Relaxed structures: P63/mmc Hf(0001) on Cmcm Y3Ge4(001)

5 cells of Hf(0001) on 2 of Y3Ge4(001), with [1-100] along [1-10]; the film is strained by +3.3% and −4.5% in the plane and −0.3% along its normal. The learned potential PET-MAD placed the film on the substrate, for up to three pairs of terminations. DFT then relaxed up to 6 Å on each side of the interface, with the rest of the substrate held and the rest of the film rigid, and the same atoms of each slab alone.

The interface (Ge16Hf25Y12), relaxed in r2SCAN+rVV10:
53
Lattice="-2.0332 5.3167 0 -6.0996 -5.3167 0 0 0 38.4" pbc="T T F"
Y -4.065 -3.504 7.025
Ge -6.103 -1.364 7.031
Ge -2.036 -1.364 7.031
Y -2.031 1.813 7.025
Ge -6.098 -2.96 9.056
Y -4.066 -0.568 9.084
Ge -4.064 2.357 9.056
Y -2.033 4.748 9.084
Ge -6.1 -1.295 11.114
Ge -2.034 -1.295 11.114
Y -4.066 -3.54 11.261
Y -2.033 1.777 11.261
Ge -4.066 0 12.644
Ge 0 0 12.644
Y -6.1 -1.802 14.018
Y -4.066 3.515 14.018
Ge -6.1 1.276 14.192
Ge -2.033 1.276 14.192
Y -6.076 -4.824 16.149
Ge -1.972 2.888 16.137
Ge -4.097 -2.455 16.198
Y -4.118 0.458 16.173
Ge -2.116 1.184 18.124
Y -3.901 3.522 18.157
Y -6.149 -1.967 18.449
Ge -6.029 -4.985 19.266
Ge -3.989 -0.304 19.266
Ge -5.73 1.512 19.314
Hf -2.364 1.069 21.076
Hf -2.937 -2.064 21.354
Hf -5.641 -3.324 21.534
Hf -2.054 4.075 21.49
Hf -5.356 -0.14 21.603
Hf -1.894 -0.617 23.823
Hf -4.223 1.515 23.81
Hf -1.408 2.446 23.892
Hf -4.636 -1.834 23.962
Hf -7.117 0.319 23.965
Hf -5.718 -3.3 26.421
Hf -2.871 -2.236 26.421
Hf -5.311 -0.11 26.421
Hf -2.465 0.954 26.421
Hf -2.058 4.144 26.421
Hf -4.681 -1.746 28.977
Hf -1.835 -0.683 28.977
Hf -7.121 0.38 28.977
Hf -4.274 1.444 28.977
Hf -1.428 2.507 28.977
Hf -5.743 -3.25 31.395
Hf -2.896 -2.187 31.395
Hf -5.336 -0.06 31.395
Hf -2.49 1.003 31.395
Hf -2.083 4.193 31.395

The strained slab of P63/mmc Hf(0001) alone (Hf25), relaxed in r2SCAN+rVV10:
25
Lattice="-2.0332 5.3167 0 -6.0996 -5.3167 0 0 0 23.04" pbc="T T F"
Hf -5.731 -3.269 6.593
Hf -2.885 -2.205 6.593
Hf -5.324 -0.079 6.593
Hf -2.478 0.983 6.595
Hf -2.071 4.174 6.594
Hf -4.672 -1.755 8.964
Hf -1.825 -0.693 8.965
Hf -7.111 0.371 8.964
Hf -4.266 1.435 8.964
Hf -1.418 2.498 8.964
Hf -5.701 -3.309 11.52
Hf -2.854 -2.245 11.52
Hf -5.294 -0.119 11.52
Hf -2.448 0.945 11.52
Hf -2.041 4.135 11.52
Hf -4.664 -1.755 14.077
Hf -1.817 -0.692 14.077
Hf -7.104 0.371 14.077
Hf -4.257 1.435 14.077
Hf -1.411 2.498 14.077
Hf -5.726 -3.259 16.494
Hf -2.879 -2.196 16.494
Hf -5.319 -0.069 16.494
Hf -2.473 0.994 16.494
Hf -2.066 4.184 16.494

The interface (Ge16Hf25Y12), relaxed in r2SCAN+rVV10:
53
Lattice="-2.0332 5.3167 0 -6.0996 -5.3167 0 0 0 38.4" pbc="T T F"
Ge -4.065 -0.58 6.713
Ge -2.032 4.736 6.713
Y -6.099 1.754 7.814
Y -2.033 1.754 7.814
Ge -6.104 -1.264 8.053
Ge -2.038 -1.264 8.053
Ge -6.097 -2.95 9.975
Ge -4.063 2.366 9.975
Y -4.068 -0.5 10.073
Y -2.034 4.817 10.073
Ge -6.1 -1.276 12.027
Ge -2.033 -1.276 12.027
Y -4.066 -3.515 12.201
Y -2.033 1.802 12.201
Ge -4.066 0 13.574
Ge 0 0 13.574
Y -6.101 -1.838 14.933
Y -4.059 3.501 14.94
Ge -6.1 1.216 15.081
Ge -2.012 1.239 15.152
Ge -4.071 -2.402 16.988
Y -4.117 0.488 17.142
Ge -2.042 2.874 17.145
Y -6.025 -4.834 17.201
Y -4.186 3.419 19.047
Y -5.946 -1.956 19.111
Ge -2.022 1.219 19.233
Ge -6.058 0.873 19.664
Hf -3.568 0.265 21.323
Hf -6.445 -4.315 21.416
Hf -3.734 -2.805 21.783
Hf -2.725 3.146 21.76
Hf -6.149 -1.005 22.015
Hf -1.497 -0.358 24.052
Hf -6.843 0.811 24.177
Hf -3.95 1.731 24.169
Hf -1.068 2.728 24.226
Hf -4.273 -1.37 24.291
Hf -6.531 -4.15 26.706
Hf -3.685 -3.086 26.706
Hf -6.125 -0.96 26.706
Hf -3.278 0.104 26.706
Hf -2.871 3.294 26.706
Hf -7.161 -2.513 29.262
Hf -4.315 -1.45 29.262
Hf -1.468 -0.387 29.262
Hf -6.755 0.677 29.262
Hf -3.908 1.74 29.262
Hf -6.506 -4.199 31.68
Hf -3.66 -3.136 31.68
Hf -6.099 -1.009 31.68
Hf -3.253 0.054 31.68
Hf -2.846 3.244 31.68

The interface (Ge16Hf25Y12), relaxed in r2SCAN+rVV10:
53
Lattice="-2.0332 5.3167 0 -6.0996 -5.3167 0 0 0 38.4" pbc="T T F"
Ge -6.098 -2.832 6.77
Y -4.066 -0.603 6.836
Ge -4.065 2.484 6.77
Y -2.033 4.714 6.836
Ge -6.101 -1.331 8.823
Ge -2.035 -1.331 8.823
Y -6.099 1.742 8.992
Y -2.033 1.742 8.992
Ge -4.066 -0.043 10.344
Ge -2.033 5.274 10.344
Y -6.1 -1.802 11.755
Y -4.066 3.515 11.755
Ge -6.1 1.276 11.93
Ge -2.033 1.276 11.93
Y -6.1 -4.832 13.934
Ge -4.066 -2.416 13.934
Y -4.066 0.485 13.934
Ge -2.033 2.901 13.934
Ge -6.185 1.318 15.912
Ge -1.936 1.268 15.884
Y -6.109 -1.763 16.264
Y -4.088 3.503 16.255
Ge -4.058 0.333 16.961
Ge -2.076 4.465 18.421
Y -2.034 1.438 18.793
Y -6.043 1.218 18.859
Ge -5.991 -1.884 19.378
Ge -2.256 -1.583 19.366
Hf -2.05 3.868 21.319
Hf -5.811 -3.659 21.61
Hf -5.332 -0.509 21.693
Hf -4.876 2.571 21.708
Hf -2.497 0.488 21.756
Hf -6.426 -2.08 24.083
Hf -3.569 -1.009 24.125
Hf -0.677 0.018 24.064
Hf -6.01 1.142 24.126
Hf -3.125 2.21 24.11
Hf -5.751 -3.747 26.622
Hf -5.344 -0.557 26.622
Hf -2.498 0.506 26.622
Hf -4.937 2.633 26.622
Hf -2.091 3.696 26.622
Hf -6.381 -2.11 29.179
Hf -3.534 -1.047 29.179
Hf -0.688 0.016 29.179
Hf -5.974 1.08 29.179
Hf -3.128 2.143 29.179
Hf -5.726 -3.797 31.596
Hf -5.319 -0.606 31.596
Hf -2.472 0.457 31.596
Hf -4.912 2.584 31.596
Hf -2.066 3.647 31.596
